Relaxed structures: amorphous Co79Hf16Ta5

A learned potential made each cell by melting and quenching, and DFT then relaxed it at 0 K.

A cell of the glass, with its volume free (Co79Hf16Ta5), relaxed in r2SCAN:
100
Lattice="10.8505 0 0 0 10.8505 0 0 0 10.8505" pbc="T T T"
Co 7.071 7.782 0.333
Co 2.887 7.312 0.506
Co 8.81 1.302 0.646
Hf 0.506 5.843 0.719
Co 4.807 8.836 0.72
Co 7.454 10.008 0.81
Hf 4.962 0.613 0.852
Co 1.691 3.367 0.85
Co 2.508 9.626 0.948
Co 2.078 1.014 0.995
Co 6.755 2.767 1.008
Co 9.867 3.583 1.003
Hf 7.965 5.338 0.955
Co 0.104 10.364 1.016
Co 4.26 3.127 1.168
Co 5.215 6.6 1.381
Hf 9.43 8.038 1.936
Co 1.205 8.18 2.141
Co 5.815 4.598 2.271
Co 7.12 0.803 2.406
Ta 10.795 1.746 2.359
Ta 3.054 5.253 2.417
Co 9.111 10.487 2.558
Co 3.61 7.835 2.728
Co 8.369 2.834 2.793
Co 3.646 10.206 2.834
Co 0.894 3.978 2.929
Co 9.505 5.066 2.914
Ta 2.961 2.098 3.033
Co 7.319 6.723 2.97
Hf 6.212 9.056 2.952
Co 5.755 2.45 3.244
Co 1.273 10.572 3.174
Ta 0.682 6.408 3.843
Co 5.187 6.459 3.936
Co 5.275 0.433 4.099
Co 4.372 4.097 4.113
Co 10.717 8.874 4.202
Co 2.262 8.701 4.382
Co 10.102 0.408 4.521
Hf 7.108 4.551 4.542
Co 8.472 9.127 4.476
Co 9.12 6.627 4.55
Co 1.217 1.766 4.889
Co 3.088 6.392 4.933
Co 2.988 0.083 4.97
Hf 10.106 3.491 4.974
Co 2.038 4.209 4.951
Hf 7.74 1.13 5.107
Co 4.55 8.581 5.052
Co 7 7.425 5.3
Co 3.472 2.307 5.502
Co 5.77 2.733 5.747
Co 6.601 9.698 5.66
Co 0.865 10.24 5.826
Co 0.077 5.673 6.135
Co 4.26 4.704 6.289
Co 1.375 7.749 6.29
Co 9.829 7.993 6.31
Co 4.87 0.342 6.446
Co 3.002 9.391 6.728
Co 9.255 10.164 6.725
Co 10.696 1.409 6.8
Co 8.242 3.036 6.765
Co 5.877 6.411 6.931
Hf 8.535 5.466 6.999
Co 1.731 3.067 7.12
Co 2.046 5.409 7.155
Co 3.65 7.143 7.184
Co 2.273 0.756 7.402
Co 5.237 8.935 7.495
Co 4.295 2.549 7.594
Co 6.522 1.839 7.729
Co 10.403 3.694 7.837
Co 6.135 4.259 7.834
Co 7.106 10.514 7.763
Ta 7.686 8.075 8.004
Co 0.704 9.499 7.975
Co 8.903 1.198 8.24
Hf 10.816 6.942 8.484
Co 3.805 4.638 8.587
Co 4.877 0.429 8.75
Co 7.454 5.894 9.23
Co 2.384 6.724 9.185
Co 1.345 4.43 9.291
Hf 3.235 9.376 9.337
Hf 7.979 3.276 9.524
Hf 5.089 6.908 9.486
Hf 2.951 2.159 9.688
Co 5.424 2.619 9.748
Co 9.754 4.954 9.719
Co 6.083 9.503 9.73
Hf 9.366 9.838 9.772
Co 1.213 10.766 9.775
Co 7.073 0.798 9.941
Hf 10.828 2.073 9.958
Co 9.095 7.271 10.28
Co 0.748 8.42 10.498
Co 5.643 4.666 10.601
Co 3.221 5.011 10.779

A cell of the glass, with its volume free (Co79Hf16Ta5), relaxed in r2SCAN:
100
Lattice="10.8518 0 0 0 10.8518 0 0 0 10.8518" pbc="T T T"
Hf 3.013 3.432 0.134
Co 6.123 3.606 0.083
Co 2.033 9.226 0.202
Co 10.322 9.273 0.213
Co 7.364 5.5 0.692
Co 8.026 9.805 0.762
Co 0.623 4.746 1.036
Hf 2.807 6.608 1.043
Hf 6.065 7.682 0.985
Co 5.571 10.335 1.013
Co 3.24 0.178 1.131
Co 0.597 2.474 1.219
Co 0.742 0.105 1.325
Co 9.359 1.469 1.608
Ta 9.186 7.503 1.779
Ta 4.993 1.859 1.979
Co 7.245 2.851 1.95
Co 0.96 8.428 2.077
Hf 9.076 4.433 2.155
Co 3.874 8.849 2.174
Hf 5.241 4.935 2.31
Co 7.411 0.539 2.465
Co 9.76 9.951 2.542
Co 2.629 4.301 2.607
Co 2.333 1.914 2.721
Co 0.53 6.137 2.836
Co 7.38 9.025 2.904
Co 7.277 6.479 3.102
Co 5.483 10.326 3.38
Co 10.816 1.027 3.547
Co 5.313 7.553 3.638
Hf 2.046 10.28 3.584
Co 8.724 2.308 3.893
Hf 0.334 3.599 3.937
Hf 2.717 7.146 4.045
Co 7.008 4.187 4.105
Co 6.324 1.902 4.215
Co 4.009 0.94 4.313
Co 4.24 3.271 4.291
Co 9.35 5.896 4.28
Ta 10.757 8.322 4.302
Co 8.438 7.963 4.839
Co 2.316 4.648 4.869
Co 4.083 9.346 4.917
Hf 8.571 10.651 4.883
Co 4.609 5.445 4.997
Co 6.403 8.864 5.183
Co 1.989 1.96 5.279
Co 0.502 6.12 5.533
Ta 6.871 6.217 5.703
Co 5.897 0.122 5.789
Co 10.279 1.851 5.801
Co 0.521 10.579 5.762
Hf 8.819 4.012 6.134
Co 1.777 8.464 6.115
Co 4.643 7.589 6.213
Co 7.528 1.85 6.257
Co 4.674 1.994 6.323
Co 6.079 3.869 6.353
Co 3.577 3.918 6.616
Co 2.774 6.2 6.659
Co 10.178 8.644 6.709
Hf 3 10.839 6.709
Co 9.323 6.469 6.753
Hf 0.962 3.832 7.112
Co 9.639 0.067 7.32
Co 5.259 9.526 7.436
Hf 7.646 8.524 7.535
Co 4.909 5.739 7.614
Co 0.824 1.175 7.823
Co 0.903 6.792 7.836
Co 3.251 8.454 7.931
Co 7.453 0.335 7.969
Co 5.307 0.896 8.226
Co 9.615 2.247 8.26
Co 2.896 2.15 8.375
Co 7.505 3.001 8.399
Co 9.78 4.769 8.484
Ta 5.079 3.417 8.718
Co 2.876 4.748 8.728
Hf 0.84 9.481 8.73
Hf 7.322 5.544 8.891
Co 9.803 7.338 8.919
Co 5.527 7.56 8.896
Co 8.89 9.931 9.338
Co 3.634 10.459 9.334
Co 2.776 6.92 9.43
Co 0.582 3.012 9.68
Co 0.872 5.327 9.686
Co 6.297 9.727 9.697
Co 10.214 0.902 10.19
Co 1.868 0.951 10.174
Co 8.027 7.846 10.207
Co 4.78 5.64 10.291
Co 4.553 1.485 10.404
Hf 7.31 1.303 10.473
Co 9.063 3.388 10.475
Co 4.14 8.605 10.476
Co 9.529 5.801 10.691
Co 0.561 7.29 10.796

A cell of the glass, with its volume free (Co79Hf16Ta5), relaxed in r2SCAN:
100
Lattice="10.8354 0 0 0 10.8354 0 0 0 10.8354" pbc="T T T"
Co 0.011 2.519 0.186
Co 9.259 7.065 0.334
Co 1.14 0.057 0.439
Co 7.739 5.349 0.38
Co 5.446 5.972 0.43
Hf 8.084 2.618 0.49
Co 3.059 6.296 0.472
Co 0.794 6.49 0.51
Co 2.068 8.556 0.72
Co 7.494 10.832 0.748
Hf 6.945 7.922 1.19
Co 5.994 3.675 1.278
Co 5.427 9.881 1.298
Co 1.702 4.293 1.421
Co 9.33 9.405 1.413
Hf 3.3 0.035 1.713
Co 3.751 2.728 1.799
Co 9.77 0.872 1.979
Co 4.279 7.797 2.001
Co 9.997 5.57 2.064
Co 5.74 1.283 2.221
Co 9.918 3.29 2.228
Co 0.084 7.897 2.275
Ta 1.382 2.016 2.54
Ta 4.285 5.233 2.497
Co 0.756 10.114 2.504
Co 1.749 6.25 2.814
Ta 7.449 4.994 2.9
Co 8.595 7.67 3.134
Co 2.541 8.605 3.109
Co 7.728 2.32 3.184
Hf 7.576 10.36 3.347
Co 5.457 3.209 3.576
Co 4.836 10.085 3.639
Co 0.677 4.215 3.7
Co 3.804 1.522 3.863
Co 9.93 9.752 3.945
Hf 5.996 7.595 4.04
Co 2.935 3.924 4.211
Co 10.158 6.371 4.221
Co 2.128 10.657 4.258
Co 9.307 4.13 4.426
Hf 10.121 1.634 4.538
Co 3.458 6.625 4.486
Co 6.088 1.114 4.736
Co 5.416 5.084 4.883
Ta 0.956 8.176 4.963
Co 3.729 8.801 5.196
Co 7.248 3.303 5.315
Co 1.48 5.729 5.298
Co 7.678 5.906 5.27
Co 2.014 1.757 5.521
Co 4.075 0.174 5.821
Hf 8.641 8.405 5.76
Co 6.096 9.673 5.771
Co 0.674 3.647 6.031
Hf 4.602 2.725 6.122
Co 10.598 10.229 6.102
Co 3.538 5.091 6.378
Co 5.185 6.988 6.418
Co 2.047 10.001 6.537
Hf 8.014 0.702 6.553
Hf 9.945 5.732 6.703
Co 9.011 3.303 6.789
Co 2.671 7.388 6.8
Co 6.178 4.702 7.142
Co 7.302 6.705 7.358
Hf 0.306 1.497 7.56
Co 0.416 8.031 7.555
Co 5.565 0.621 7.724
Co 2.356 3.33 7.669
Co 1.582 5.571 7.694
Co 7.136 9.176 7.834
Co 3.146 1.003 7.866
Hf 4.322 9.109 7.89
Co 6.927 2.677 8.117
Co 9.545 9.752 8.051
Co 0.024 3.896 8.541
Co 9.011 7.52 8.59
Co 4.422 3.315 8.65
Hf 4.22 5.965 8.756
Co 8.415 4.994 8.904
Ta 1.564 9.958 8.916
Co 9.101 2.5 8.974
Co 7.559 0.545 9.152
Co 10.742 6.242 9.232
Co 2.064 7.446 9.348
Co 6.689 7.229 9.5
Co 6.267 4.293 9.727
Co 1.799 4.742 9.905
Co 6.024 9.69 9.858
Co 8.277 9.105 10.069
Co 3.609 10.371 10.125
Hf 9.864 0.34 10.2
Hf 2.304 2.083 10.198
Co 10.78 8.567 10.267
Hf 5.319 1.474 10.379
Co 4.438 8.116 10.504
Co 10.04 4.6 10.73
Co 3.99 4.123 10.813

A cell of the glass, with its volume free (Co79Hf16Ta5), relaxed in r2SCAN:
100
Lattice="10.8408 0 0 0 10.8408 0 0 0 10.8408" pbc="T T T"
Hf 6.233 4.725 0.019
Hf 5.115 0.281 0.125
Co 7.188 1.983 0.051
Co 1.007 2.286 0.094
Co 7.421 10.17 0.549
Co 3.964 8.656 0.58
Hf 9.766 0.418 0.811
Co 3.189 2.175 0.892
Co 9.29 8.467 1.185
Co 4.062 4.627 1.273
Co 2.761 6.688 1.36
Co 0.203 6.875 1.361
Co 10.063 3.078 1.49
Co 5.151 6.784 1.706
Co 1.245 9.017 1.743
Co 5.356 2.741 1.803
Co 7.811 3.197 1.87
Ta 8.886 5.75 1.948
Hf 1.357 4.607 2.073
Co 3.475 10.531 2.13
Co 6.831 0.92 2.219
Co 5.734 9.422 2.465
Ta 1.417 1.444 2.557
Co 7.436 7.725 2.64
Co 6.475 5.045 2.751
Co 3.542 8.234 2.833
Co 8.155 9.961 2.867
Co 3.275 3.228 3.022
Co 10.623 10.421 3.019
Co 8.994 1.491 3.219
Co 3.717 5.613 3.394
Co 1.567 7.031 3.435
Ta 10.067 8.115 3.634
Co 10.732 3.18 3.713
Co 6.628 2.74 3.856
Hf 4.352 1.165 4.043
Co 8.588 4.072 4.094
Co 10.461 5.62 4.1
Ta 5.534 7.037 4.21
Ta 1.979 9.849 4.18
Co 8.105 6.314 4.506
Co 6.902 0.502 4.568
Co 4.615 9.483 4.555
Co 2.011 4.741 4.695
Co 0.088 1.061 4.949
Co 2.081 2.36 4.995
Co 9.177 10.427 4.97
Co 4.194 3.587 5.15
Co 6.239 4.664 5.08
Co 3.158 7.54 5.095
Co 8.74 2.032 5.43
Hf 7.229 8.933 5.439
Co 0.49 9.381 5.933
Co 4.087 5.704 6.013
Co 9.437 7.87 5.979
Co 6.146 2.328 6.124
Hf 0.04 3.714 6.219
Hf 1.057 6.794 6.185
Co 5.219 10.778 6.368
Co 6.839 6.404 6.511
Co 7.938 3.997 6.562
Co 3.06 9.395 6.587
Co 4.931 8.034 6.704
Co 3.872 1.908 6.767
Co 7.522 0.671 6.928
Co 9.367 5.846 6.883
Hf 1.503 0.878 7.109
Co 2.548 3.98 7.127
Hf 9.61 10.08 7.557
Co 9.538 1.952 7.661
Hf 5.203 4.217 7.812
Co 3.162 6.545 7.935
Co 8.02 7.707 8.062
Co 10.461 7.685 8.249
Co 0.684 5.467 8.334
Co 1.428 9.31 8.292
Co 3.798 10.758 8.337
Co 5.636 1.446 8.42
Hf 6.306 9.607 8.43
Co 9.549 4.252 8.549
Co 5.616 6.781 8.54
Co 0.725 2.981 8.704
Co 7.458 2.977 8.712
Co 7.628 5.527 8.719
Co 3.033 1.992 9.106
Co 3.855 8.593 9.09
Co 8.101 0.588 9.298
Co 0.116 0.663 9.303
Co 8.678 9.123 9.743
Hf 2.713 4.428 9.884
Co 9.532 2.422 10.032
Hf 1.637 7.299 10.013
Co 4.938 2.787 10.159
Co 9.437 6.657 10.165
Co 4.274 6.499 10.314
Co -0.001 9.122 10.309
Co 0.127 4.684 10.569
Hf 2.141 10.578 10.563
Co 8.643 4.402 10.714
Hf 6.863 7.684 10.838
